Relaxed surfaces of Ti2O3 (Immm)

Miller indices refer to the conventional cell with roughly a = 3.0 Å, b = 9.4 Å, c = 3.9 Å. A slab's termination, or an adsorbate's site, needn't be the most stable one. Unless it was free, the lattice is the bulk crystal's, which may come from another functional.

A (270) slab with H2O added as an adsorbate (H2O97Ti64, net moment 2 μB), relaxed in r2SCAN+U with the first 40 atoms held:
163
Lattice="7.6704 0 0 0 26.5742 0 0 0 21.7259" pbc="T T F"
O 1.916 4.188 6.017
O 5.748 4.349 5.99
O 3.846 10.964 6.015
O 7.65 10.97 6.009
O 5.753 17.464 6.043
O 1.915 17.629 6.015
O 0.006 24.239 5.999
O 3.812 24.248 5.996
O 3.854 1.78 6.345
O 7.646 1.79 6.35
Ti 1.924 6.487 6.293
Ti 5.752 6.484 6.306
O 5.748 8.413 6.343
Ti 7.669 13.127 6.341
Ti 1.917 19.76 6.313
Ti 5.761 19.771 6.301
O 1.911 21.692 6.339
Ti 3.831 26.421 6.324
Ti 7.666 26.438 6.348
Ti 0.012 3.874 6.398
Ti 3.816 3.86 6.395
O 3.781 6.031 6.44
O 1.864 8.502 6.371
Ti 1.955 10.531 6.413
Ti 5.779 10.531 6.417
Ti 3.831 13.149 6.364
O 0.018 15.065 6.364
O 3.814 15.079 6.368
Ti 7.65 17.134 6.419
Ti 3.85 17.152 6.422
O 5.702 21.781 6.364
Ti 1.935 23.81 6.403
Ti 5.779 23.819 6.397
O 0.047 6.032 6.455
O 1.921 12.65 6.525
O 5.744 12.647 6.537
O 3.882 19.314 6.471
O 7.616 19.311 6.453
O 1.908 25.93 6.512
O 5.755 25.939 6.504
O 1.917 6.333 8.342
O 5.752 6.345 8.326
O 1.918 19.631 8.335
Ti 3.83 1.884 8.383
Ti 7.658 1.883 8.381
Ti 1.928 8.523 8.366
Ti 5.759 8.521 8.377
O 3.834 13.013 8.405
O 7.664 13.006 8.381
Ti 0.002 15.167 8.399
Ti 3.831 15.167 8.396
O 5.752 19.614 8.353
Ti 1.923 21.807 8.372
Ti 5.763 21.808 8.359
O 3.827 26.292 8.365
O 7.664 26.297 8.39
O 7.66 3.944 8.452
O 3.82 3.95 8.451
O 1.893 10.596 8.484
O 5.755 10.584 8.483
O 3.82 17.23 8.481
O 7.659 17.236 8.476
O 1.923 23.87 8.471
O 5.746 23.879 8.469
Ti 0.011 6.011 8.629
Ti 3.835 6.011 8.633
Ti 1.917 12.653 8.635
Ti 5.753 12.653 8.638
Ti 0.001 19.297 8.642
Ti 3.846 19.299 8.637
Ti 1.91 25.943 8.619
Ti 5.743 25.942 8.616
O 1.908 1.512 8.697
O 5.745 1.521 8.689
O 7.667 8.144 8.705
O 3.841 8.152 8.691
O 1.918 14.806 8.705
O 5.748 14.803 8.71
O 0.007 21.435 8.69
O 3.834 21.43 8.702
O 3.824 1.854 10.514
O 7.666 1.858 10.512
O 1.915 8.499 10.516
O 5.757 8.5 10.514
O 3.834 15.146 10.527
O 7.66 15.148 10.524
O 1.923 21.786 10.511
O 5.751 21.781 10.511
Ti 3.849 3.991 10.577
Ti 7.641 3.996 10.582
Ti 1.929 10.637 10.585
Ti 5.751 10.64 10.591
Ti 0.005 17.275 10.593
Ti 3.825 17.28 10.591
Ti 1.917 23.929 10.578
Ti 5.764 23.921 10.568
O 0.009 6.065 10.736
O 3.817 6.051 10.728
O 3.843 19.345 10.749
O 7.663 19.334 10.74
Ti 1.907 1.491 10.841
Ti 0.012 8.132 10.838
Ti 3.84 8.125 10.85
O 1.892 12.692 10.768
O 5.757 12.705 10.779
Ti 0.006 21.41 10.847
Ti 3.848 21.415 10.833
O 1.92 25.996 10.765
O 5.722 25.976 10.752
Ti 5.742 1.473 10.852
O 1.909 3.657 10.855
O 5.746 3.661 10.851
O 3.836 10.307 10.876
O 7.667 10.305 10.889
Ti 1.919 14.757 10.863
Ti 5.755 14.767 10.852
O 1.916 16.948 10.87
O 5.746 16.95 10.892
O 0.002 23.593 10.865
O 3.833 23.588 10.884
O 3.886 3.978 12.727
O 7.621 3.975 12.712
O 5.796 23.873 12.748
O 5.773 1.495 12.844
Ti 0.009 6.147 12.794
Ti 3.881 6.151 12.795
O 3.759 8.153 12.843
O 1.966 10.607 12.763
O 5.7 10.609 12.77
Ti 1.959 12.775 12.822
Ti 5.759 12.789 12.828
O 0.051 17.257 12.758
O 3.781 17.25 12.764
Ti 0.058 19.427 12.806
Ti 3.851 19.431 12.81
O 7.596 21.43 12.841
O 1.864 23.891 12.76
Ti 5.756 26.024 12.797
Ti 1.893 26.067 12.815
O 1.93 1.59 12.87
Ti 1.919 3.542 12.875
O 0.013 8.239 12.874
Ti 0.003 10.178 12.91
Ti 3.839 10.18 12.932
O 1.836 14.792 12.852
O 5.766 14.884 12.885
Ti 1.923 16.812 12.929
Ti 5.757 16.824 12.917
O 3.844 21.516 12.872
Ti 3.832 23.45 12.904
Ti 0.003 23.456 12.92
Ti 5.742 3.559 12.984
O 1.893 5.645 13.207
O 5.763 5.809 13.181
O 7.649 12.283 13.235
O 3.848 12.44 13.215
O 5.728 18.93 13.216
O 1.934 19.083 13.195
O 3.827 25.561 13.228
O 0.009 25.714 13.218
H 6.13 1.962 14.629
O 5.986 2.839 15.053
H 6.76 3.054 15.58

A (270) slab with H2O added as an adsorbate (H2O97Ti64, net moment 2 μB), relaxed in r2SCAN+U with the first 40 atoms held:
163
Lattice="7.6704 0 0 0 26.5742 0 0 0 21.7259" pbc="T T F"
O 1.916 4.188 6.017
O 5.748 4.349 5.99
O 3.846 10.964 6.015
O 7.65 10.97 6.009
O 5.753 17.464 6.043
O 1.915 17.629 6.015
O 0.006 24.239 5.999
O 3.812 24.248 5.996
O 3.854 1.78 6.345
O 7.646 1.79 6.35
Ti 1.924 6.487 6.293
Ti 5.752 6.484 6.306
O 5.748 8.413 6.343
Ti 7.669 13.127 6.341
Ti 1.917 19.76 6.313
Ti 5.761 19.771 6.301
O 1.911 21.692 6.339
Ti 3.831 26.421 6.324
Ti 7.666 26.438 6.348
Ti 0.012 3.874 6.398
Ti 3.816 3.86 6.395
O 3.781 6.031 6.44
O 1.864 8.502 6.371
Ti 1.955 10.531 6.413
Ti 5.779 10.531 6.417
Ti 3.831 13.149 6.364
O 0.018 15.065 6.364
O 3.814 15.079 6.368
Ti 7.65 17.134 6.419
Ti 3.85 17.152 6.422
O 5.702 21.781 6.364
Ti 1.935 23.81 6.403
Ti 5.779 23.819 6.397
O 0.047 6.032 6.455
O 1.921 12.65 6.525
O 5.744 12.647 6.537
O 3.882 19.314 6.471
O 7.616 19.311 6.453
O 1.908 25.93 6.512
O 5.755 25.939 6.504
O 1.915 6.328 8.345
O 5.751 6.347 8.327
O 1.917 19.631 8.335
Ti 3.833 1.89 8.379
Ti 7.663 1.889 8.378
O 3.835 3.947 8.447
Ti 1.925 8.522 8.366
Ti 5.756 8.521 8.378
O 3.833 13.015 8.405
O 7.664 13.008 8.381
Ti 0.001 15.168 8.399
Ti 3.83 15.168 8.396
O 5.751 19.616 8.352
Ti 1.922 21.803 8.372
Ti 5.762 21.809 8.358
O 3.829 26.291 8.364
O 7.666 26.297 8.389
O 7.652 3.94 8.451
O 1.895 10.596 8.484
O 5.755 10.586 8.481
O 3.821 17.232 8.48
O 7.66 17.238 8.476
O 1.923 23.866 8.469
O 5.74 23.881 8.469
Ti 0.007 6.007 8.63
Ti 3.833 6.007 8.637
Ti 1.916 12.653 8.635
Ti 5.752 12.654 8.638
Ti -0.001 19.297 8.642
Ti 3.846 19.3 8.637
Ti 1.913 25.935 8.612
Ti 5.746 25.943 8.613
O 1.911 1.51 8.687
O 5.75 1.515 8.695
O 3.838 8.15 8.69
O 7.667 8.143 8.706
O 1.917 14.808 8.704
O 5.748 14.805 8.71
O 0.005 21.437 8.69
O 3.833 21.431 8.703
O 3.829 1.846 10.513
O 7.669 1.846 10.516
O 1.915 8.501 10.522
O 5.756 8.509 10.509
O 3.834 15.151 10.527
O 7.66 15.153 10.524
O 1.921 21.781 10.512
O 5.75 21.79 10.511
Ti 0.012 4 10.61
Ti 3.813 3.997 10.606
Ti 1.927 10.643 10.585
Ti 5.748 10.646 10.591
Ti 0.005 17.278 10.594
Ti 3.825 17.284 10.591
Ti 1.913 23.915 10.574
Ti 5.761 23.932 10.567
O 3.832 6.056 10.738
O 7.662 6.07 10.744
O 3.845 19.35 10.75
O 7.66 19.338 10.74
Ti 1.916 1.461 10.813
Ti 5.749 1.486 10.832
O 1.91 3.619 10.839
Ti 0.007 8.141 10.84
O 1.891 12.697 10.768
O 5.757 12.713 10.778
Ti 0.001 21.412 10.848
Ti 3.848 21.417 10.834
O 1.923 25.975 10.751
O 5.725 25.993 10.761
O 5.75 3.654 10.857
Ti 3.838 8.134 10.851
O 3.833 10.317 10.873
O 7.667 10.312 10.887
Ti 1.918 14.761 10.863
Ti 5.753 14.773 10.852
O 1.916 16.955 10.869
O 5.746 16.955 10.891
O 3.833 23.59 10.882
O 7.668 23.598 10.863
O 0.034 4.022 12.708
O 3.797 4.018 12.697
O 5.797 23.91 12.746
O 1.943 1.491 12.849
Ti 0.013 6.162 12.802
Ti 3.857 6.15 12.81
O 3.84 8.167 12.843
O 1.964 10.606 12.767
O 5.697 10.63 12.763
Ti 1.95 12.78 12.823
Ti 5.749 12.797 12.827
O 0.051 17.262 12.757
O 3.78 17.259 12.764
Ti 0.053 19.427 12.807
Ti 3.848 19.437 12.811
O 7.59 21.436 12.841
O 1.861 23.874 12.764
Ti 1.9 26.024 12.801
Ti 5.766 26.08 12.806
O 5.729 1.596 12.863
Ti 1.914 3.378 12.932
Ti 5.74 3.541 12.89
O 7.63 8.257 12.873
Ti 3.836 10.186 12.932
Ti 7.663 10.191 12.909
O 1.838 14.801 12.852
O 5.765 14.892 12.885
Ti 1.925 16.815 12.929
Ti 5.756 16.829 12.917
O 3.854 21.524 12.872
Ti 3.842 23.457 12.903
Ti 7.661 23.456 12.917
O 5.759 5.679 13.22
O 7.649 12.294 13.234
O 3.842 12.456 13.213
O 5.73 18.936 13.217
O 1.934 19.095 13.192
O 3.833 25.569 13.218
O 7.663 25.729 13.191
O 1.89 5.877 13.292
H 1.902 4.925 14.614
O 1.947 4.007 15.045
H 1.123 3.891 15.529

A (270) slab with H2O added as an adsorbate (H2O97Ti64, net moment 2 μB), relaxed in r2SCAN+U with the first 40 atoms held:
163
Lattice="7.6704 0 0 0 26.5742 0 0 0 21.7259" pbc="T T F"
O 1.916 4.188 6.017
O 5.748 4.349 5.99
O 3.846 10.964 6.015
O 7.65 10.97 6.009
O 5.753 17.464 6.043
O 1.915 17.629 6.015
O 0.006 24.239 5.999
O 3.812 24.248 5.996
O 3.854 1.78 6.345
O 7.646 1.79 6.35
Ti 1.924 6.487 6.293
Ti 5.752 6.484 6.306
O 5.748 8.413 6.343
Ti 7.669 13.127 6.341
Ti 1.917 19.76 6.313
Ti 5.761 19.771 6.301
O 1.911 21.692 6.339
Ti 3.831 26.421 6.324
Ti 7.666 26.438 6.348
Ti 0.012 3.874 6.398
Ti 3.816 3.86 6.395
O 3.781 6.031 6.44
O 1.864 8.502 6.371
Ti 1.955 10.531 6.413
Ti 5.779 10.531 6.417
Ti 3.831 13.149 6.364
O 0.018 15.065 6.364
O 3.814 15.079 6.368
Ti 7.65 17.134 6.419
Ti 3.85 17.152 6.422
O 5.702 21.781 6.364
Ti 1.935 23.81 6.403
Ti 5.779 23.819 6.397
O 0.047 6.032 6.455
O 1.921 12.65 6.525
O 5.744 12.647 6.537
O 3.882 19.314 6.471
O 7.616 19.311 6.453
O 1.908 25.93 6.512
O 5.755 25.939 6.504
O 1.916 6.328 8.344
O 5.753 6.345 8.326
O 1.916 19.632 8.335
Ti 3.83 1.887 8.378
Ti 7.664 1.885 8.376
O 3.83 3.948 8.444
O 7.65 3.94 8.446
Ti 1.928 8.52 8.367
Ti 5.76 8.52 8.379
O 3.83 13.011 8.406
O 7.663 13.005 8.383
Ti 3.824 15.169 8.4
Ti 7.666 15.169 8.402
O 5.751 19.619 8.352
Ti 1.921 21.806 8.373
Ti 5.761 21.808 8.359
O 3.828 26.292 8.364
O 7.666 26.297 8.389
O 1.91 10.592 8.484
O 5.76 10.584 8.485
O 3.825 17.231 8.475
O 7.658 17.236 8.473
O 1.921 23.87 8.47
O 5.739 23.882 8.468
Ti 0.01 6.008 8.629
Ti 3.837 6.007 8.634
Ti 1.909 12.654 8.635
Ti 5.746 12.655 8.64
Ti 3.844 19.297 8.639
Ti 7.668 19.297 8.644
Ti 1.913 25.938 8.615
Ti 5.746 25.94 8.61
O 1.91 1.511 8.69
O 5.748 1.514 8.691
O 3.842 8.148 8.693
O 7.669 8.142 8.707
O 1.912 14.808 8.71
O 5.744 14.801 8.714
O 0.005 21.439 8.691
O 3.831 21.432 8.704
O 3.828 1.848 10.51
O 7.666 1.848 10.511
O 1.918 8.492 10.521
O 5.759 8.5 10.514
O 3.831 15.148 10.531
O 7.661 15.145 10.532
O 1.92 21.794 10.513
O 5.749 21.796 10.513
Ti 3.831 3.994 10.589
Ti 7.663 3.997 10.587
Ti 1.929 10.632 10.582
Ti 5.752 10.64 10.593
Ti 0.015 17.28 10.597
Ti 3.81 17.286 10.6
Ti 1.914 23.932 10.578
Ti 5.762 23.932 10.568
O 3.846 6.05 10.731
O 7.661 6.062 10.739
O 7.651 19.344 10.741
O 3.849 19.358 10.749
Ti 1.913 1.48 10.827
Ti 5.747 1.475 10.823
O 1.911 3.639 10.813
O 5.749 3.641 10.841
Ti 0.012 8.126 10.841
O 1.886 12.69 10.769
O 5.754 12.706 10.786
Ti 0.001 21.418 10.849
Ti 3.845 21.424 10.836
O 1.921 25.995 10.759
O 5.726 25.991 10.756
Ti 3.843 8.122 10.853
O 3.836 10.307 10.876
O 7.669 10.3 10.898
Ti 1.91 14.762 10.872
Ti 5.745 14.774 10.856
O 1.913 16.954 10.868
O 5.746 16.951 10.89
O 3.832 23.601 10.882
O 7.669 23.608 10.864
O 0 3.997 12.689
O 3.837 3.995 12.692
O 0.05 17.275 12.747
O 3.783 17.274 12.733
O 5.796 23.921 12.748
Ti 0.031 6.117 12.806
Ti 3.884 6.115 12.806
O 3.788 8.134 12.848
O 1.962 10.577 12.764
O 5.697 10.607 12.772
Ti 1.92 12.726 12.816
Ti 5.729 12.782 12.834
Ti 0.039 19.442 12.808
Ti 3.842 19.444 12.807
O 7.595 21.458 12.842
O 1.862 23.912 12.764
Ti 1.899 26.082 12.808
Ti 5.763 26.08 12.802
O 1.936 1.582 12.853
O 5.723 1.575 12.859
Ti 1.921 3.519 12.853
Ti 5.756 3.504 12.882
O 7.655 8.222 12.879
Ti 3.841 10.154 12.931
Ti 7.664 10.152 12.919
O 1.901 14.78 12.872
O 5.76 14.887 12.892
Ti 5.757 16.833 12.912
O 3.85 21.541 12.873
Ti 0 23.477 12.919
Ti 3.837 23.473 12.902
Ti 1.909 16.857 13.001
O 1.898 5.68 13.202
O 5.765 5.673 13.221
O 7.659 12.271 13.248
O 3.841 12.431 13.228
O 5.731 18.945 13.223
O 1.928 19.113 13.19
O 3.83 25.597 13.218
O 7.667 25.757 13.19
H 2.119 15.247 14.588
O 2.019 16.107 15.069
H 2.785 16.231 15.634

A (270) slab with H2O added as an adsorbate (H2O97Ti64, net moment 2 μB), relaxed in r2SCAN+U with the first 40 atoms held:
163
Lattice="7.6704 0 0 0 26.5742 0 0 0 21.7259" pbc="T T F"
O 1.916 4.188 6.017
O 5.748 4.349 5.99
O 3.846 10.964 6.015
O 7.65 10.97 6.009
O 5.753 17.464 6.043
O 1.915 17.629 6.015
O 0.006 24.239 5.999
O 3.812 24.248 5.996
O 3.854 1.78 6.345
O 7.646 1.79 6.35
Ti 1.924 6.487 6.293
Ti 5.752 6.484 6.306
O 5.748 8.413 6.343
Ti 7.669 13.127 6.341
Ti 1.917 19.76 6.313
Ti 5.761 19.771 6.301
O 1.911 21.692 6.339
Ti 3.831 26.421 6.324
Ti 7.666 26.438 6.348
Ti 0.012 3.874 6.398
Ti 3.816 3.86 6.395
O 3.781 6.031 6.44
O 1.864 8.502 6.371
Ti 1.955 10.531 6.413
Ti 5.779 10.531 6.417
Ti 3.831 13.149 6.364
O 0.018 15.065 6.364
O 3.814 15.079 6.368
Ti 7.65 17.134 6.419
Ti 3.85 17.152 6.422
O 5.702 21.781 6.364
Ti 1.935 23.81 6.403
Ti 5.779 23.819 6.397
O 0.047 6.032 6.455
O 1.921 12.65 6.525
O 5.744 12.647 6.537
O 3.882 19.314 6.471
O 7.616 19.311 6.453
O 1.908 25.93 6.512
O 5.755 25.939 6.504
O 1.917 6.327 8.347
O 5.75 6.341 8.329
O 1.917 19.635 8.335
Ti 3.831 1.883 8.375
Ti 7.665 1.884 8.374
O 3.841 3.946 8.445
O 7.654 3.941 8.449
Ti 1.92 8.53 8.372
Ti 5.759 8.526 8.386
O 3.832 13.013 8.404
O 7.664 13.01 8.379
Ti 0 15.168 8.398
Ti 3.829 15.166 8.396
O 5.751 19.62 8.352
Ti 1.922 21.805 8.372
Ti 5.762 21.807 8.358
O 3.829 26.291 8.363
O 7.667 26.297 8.388
O 1.889 10.59 8.473
O 5.77 10.578 8.469
O 3.821 17.235 8.48
O 7.66 17.241 8.475
O 1.922 23.87 8.47
O 5.738 23.881 8.467
Ti 0.005 6.013 8.634
Ti 3.83 6.011 8.639
Ti 1.913 12.648 8.635
Ti 5.751 12.648 8.64
Ti -0.001 19.298 8.642
Ti 3.845 19.3 8.637
Ti 1.913 25.934 8.613
Ti 5.747 25.937 8.608
O 1.911 1.51 8.688
O 5.75 1.512 8.689
O 3.837 8.15 8.733
O 7.666 8.139 8.716
O 1.916 14.81 8.704
O 5.747 14.806 8.71
O 0.006 21.441 8.69
O 3.832 21.435 8.703
O 3.829 1.84 10.505
O 7.668 1.842 10.51
O 1.925 8.484 10.545
O 5.748 8.492 10.532
O 3.834 15.16 10.527
O 7.661 15.164 10.523
O 1.921 21.79 10.512
O 5.75 21.791 10.511
Ti 3.834 3.979 10.578
Ti 7.666 3.994 10.583
Ti 1.949 10.651 10.605
Ti 5.724 10.654 10.609
Ti 0.006 17.285 10.593
Ti 3.826 17.29 10.59
Ti 1.914 23.922 10.576
Ti 5.762 23.924 10.567
O 3.841 6.055 10.742
O 7.661 19.347 10.739
O 3.844 19.358 10.749
Ti 1.915 1.466 10.821
Ti 5.751 1.463 10.818
O 1.912 3.629 10.818
O 5.748 3.632 10.841
O 7.659 6.056 10.753
O 3.835 10.31 10.844
O 1.879 12.71 10.762
O 5.772 12.727 10.771
Ti 5.753 14.782 10.85
Ti 0.003 21.415 10.848
Ti 3.846 21.42 10.834
O 1.922 25.986 10.756
O 5.727 25.983 10.754
Ti 0.004 8.141 10.853
Ti 3.835 8.156 10.857
O 7.667 10.291 10.899
Ti 1.916 14.771 10.86
O 1.917 16.969 10.868
O 5.747 16.967 10.888
O 3.832 23.595 10.88
O 7.669 23.606 10.863
O 3.83 3.91 12.684
O 7.667 3.982 12.695
O 1.952 10.645 12.709
O 5.713 10.669 12.703
O 5.796 23.903 12.744
Ti 3.833 5.962 12.793
Ti 7.665 6.109 12.816
Ti 1.907 12.803 12.817
Ti 5.77 12.821 12.818
O 0.051 17.275 12.751
O 3.783 17.276 12.764
Ti 0.05 19.432 12.806
Ti 3.847 19.445 12.811
O 7.59 21.447 12.842
O 1.861 23.892 12.764
Ti 1.897 26.052 12.806
Ti 5.764 26.055 12.8
O 1.923 1.541 12.851
O 5.721 1.544 12.855
Ti 1.9 3.463 12.859
Ti 5.773 3.465 12.884
O 7.663 8.217 12.881
Ti 7.664 10.17 12.925
O 1.843 14.827 12.851
O 5.772 14.91 12.885
Ti 1.929 16.828 12.929
Ti 5.759 16.84 12.916
O 3.849 21.533 12.872
Ti 0 23.455 12.918
Ti 3.838 23.46 12.903
O 3.851 8.047 12.953
Ti 3.832 10.388 13.142
O 1.914 5.63 13.212
O 5.756 5.631 13.219
O 7.654 12.323 13.24
O 3.839 12.506 13.202
O 5.734 18.952 13.216
O 1.934 19.111 13.191
O 3.829 25.577 13.217
O 7.666 25.735 13.188
H 3.899 8.277 13.906
O 3.874 9.714 14.955
H 3.922 10.192 15.783

A (270) slab with H2O added as an adsorbate (H2O97Ti64, net moment 2 μB), relaxed in r2SCAN+U with the first 40 atoms held:
163
Lattice="7.6704 0 0 0 26.5742 0 0 0 21.7259" pbc="T T F"
O 1.916 4.188 6.017
O 5.748 4.349 5.99
O 3.846 10.964 6.015
O 7.65 10.97 6.009
O 5.753 17.464 6.043
O 1.915 17.629 6.015
O 0.006 24.239 5.999
O 3.812 24.248 5.996
O 3.854 1.78 6.345
O 7.646 1.79 6.35
Ti 1.924 6.487 6.293
Ti 5.752 6.484 6.306
O 5.748 8.413 6.343
Ti 7.669 13.127 6.341
Ti 1.917 19.76 6.313
Ti 5.761 19.771 6.301
O 1.911 21.692 6.339
Ti 3.831 26.421 6.324
Ti 7.666 26.438 6.348
Ti 0.012 3.874 6.398
Ti 3.816 3.86 6.395
O 3.781 6.031 6.44
O 1.864 8.502 6.371
Ti 1.955 10.531 6.413
Ti 5.779 10.531 6.417
Ti 3.831 13.149 6.364
O 0.018 15.065 6.364
O 3.814 15.079 6.368
Ti 7.65 17.134 6.419
Ti 3.85 17.152 6.422
O 5.702 21.781 6.364
Ti 1.935 23.81 6.403
Ti 5.779 23.819 6.397
O 0.047 6.032 6.455
O 1.921 12.65 6.525
O 5.744 12.647 6.537
O 3.882 19.314 6.471
O 7.616 19.311 6.453
O 1.908 25.93 6.512
O 5.755 25.939 6.504
O 1.916 6.328 8.344
O 5.753 6.345 8.326
O 1.916 19.632 8.335
Ti 3.83 1.887 8.378
Ti 7.664 1.885 8.376
O 3.83 3.948 8.443
O 7.65 3.941 8.446
Ti 1.928 8.52 8.366
Ti 5.76 8.52 8.379
O 3.83 13.011 8.406
O 7.663 13.005 8.382
Ti 3.825 15.169 8.4
Ti 7.668 15.169 8.402
O 5.751 19.619 8.352
Ti 1.921 21.806 8.373
Ti 5.76 21.808 8.359
O 3.828 26.292 8.364
O 7.666 26.297 8.389
O 1.908 10.593 8.484
O 5.76 10.584 8.485
O 3.825 17.231 8.475
O 7.659 17.236 8.473
O 1.921 23.87 8.47
O 5.739 23.882 8.468
Ti 0.01 6.008 8.629
Ti 3.836 6.007 8.634
Ti 1.911 12.654 8.635
Ti 5.747 12.655 8.64
Ti 3.844 19.297 8.639
Ti 7.668 19.297 8.643
Ti 1.913 25.938 8.615
Ti 5.746 25.941 8.61
O 1.91 1.511 8.69
O 5.748 1.514 8.691
O 3.842 8.148 8.693
O 7.669 8.142 8.707
O 1.913 14.808 8.711
O 5.745 14.801 8.715
O 0.004 21.439 8.691
O 3.831 21.432 8.704
O 3.828 1.847 10.51
O 7.666 1.848 10.511
O 1.918 8.492 10.521
O 5.759 8.5 10.514
O 3.831 15.148 10.532
O 7.662 15.145 10.532
O 1.92 21.794 10.513
O 5.749 21.796 10.513
Ti 3.831 3.993 10.589
Ti 7.664 3.997 10.587
Ti 1.93 10.632 10.583
Ti 5.752 10.64 10.592
Ti 0.016 17.28 10.596
Ti 3.81 17.285 10.601
Ti 1.914 23.932 10.578
Ti 5.762 23.932 10.568
O 3.845 6.05 10.731
O 7.661 6.062 10.739
O 7.651 19.344 10.741
O 3.848 19.358 10.748
Ti 1.913 1.48 10.827
Ti 5.747 1.475 10.822
O 1.911 3.639 10.813
O 5.749 3.641 10.841
Ti 0.012 8.126 10.841
O 1.888 12.69 10.769
O 5.755 12.706 10.786
Ti 0.001 21.419 10.849
Ti 3.845 21.424 10.836
O 1.921 25.995 10.759
O 5.726 25.991 10.756
Ti 3.843 8.122 10.853
O 3.836 10.308 10.876
O 7.669 10.3 10.897
Ti 1.911 14.761 10.873
Ti 5.747 14.775 10.856
O 1.913 16.954 10.865
O 5.747 16.951 10.889
O 3.831 23.601 10.882
O 7.669 23.608 10.865
O 0 3.997 12.689
O 3.837 3.994 12.692
O 0.05 17.275 12.746
O 3.785 17.273 12.734
O 5.796 23.92 12.748
Ti 0.03 6.117 12.806
Ti 3.882 6.114 12.806
O 3.788 8.134 12.848
O 1.963 10.577 12.764
O 5.698 10.606 12.772
Ti 1.924 12.728 12.815
Ti 5.731 12.782 12.833
Ti 0.037 19.442 12.808
Ti 3.839 19.443 12.807
O 7.595 21.458 12.841
O 1.862 23.912 12.764
Ti 1.899 26.082 12.808
Ti 5.763 26.08 12.802
O 1.936 1.581 12.853
O 5.723 1.575 12.858
Ti 1.921 3.518 12.853
Ti 5.756 3.504 12.882
O 7.656 8.222 12.879
Ti 3.842 10.153 12.931
Ti 7.665 10.152 12.917
O 1.904 14.779 12.875
O 5.765 14.888 12.892
Ti 5.756 16.833 12.91
O 3.849 21.541 12.873
Ti -0.001 23.477 12.919
Ti 3.837 23.473 12.902
Ti 1.907 16.853 13
O 1.898 5.679 13.202
O 5.765 5.673 13.22
O 7.66 12.271 13.245
O 3.844 12.432 13.227
O 5.732 18.945 13.222
O 1.927 19.114 13.189
O 3.83 25.597 13.217
O 7.667 25.757 13.19
H 2.125 15.239 14.602
O 2.057 16.111 15.068
H 2.863 16.242 15.572
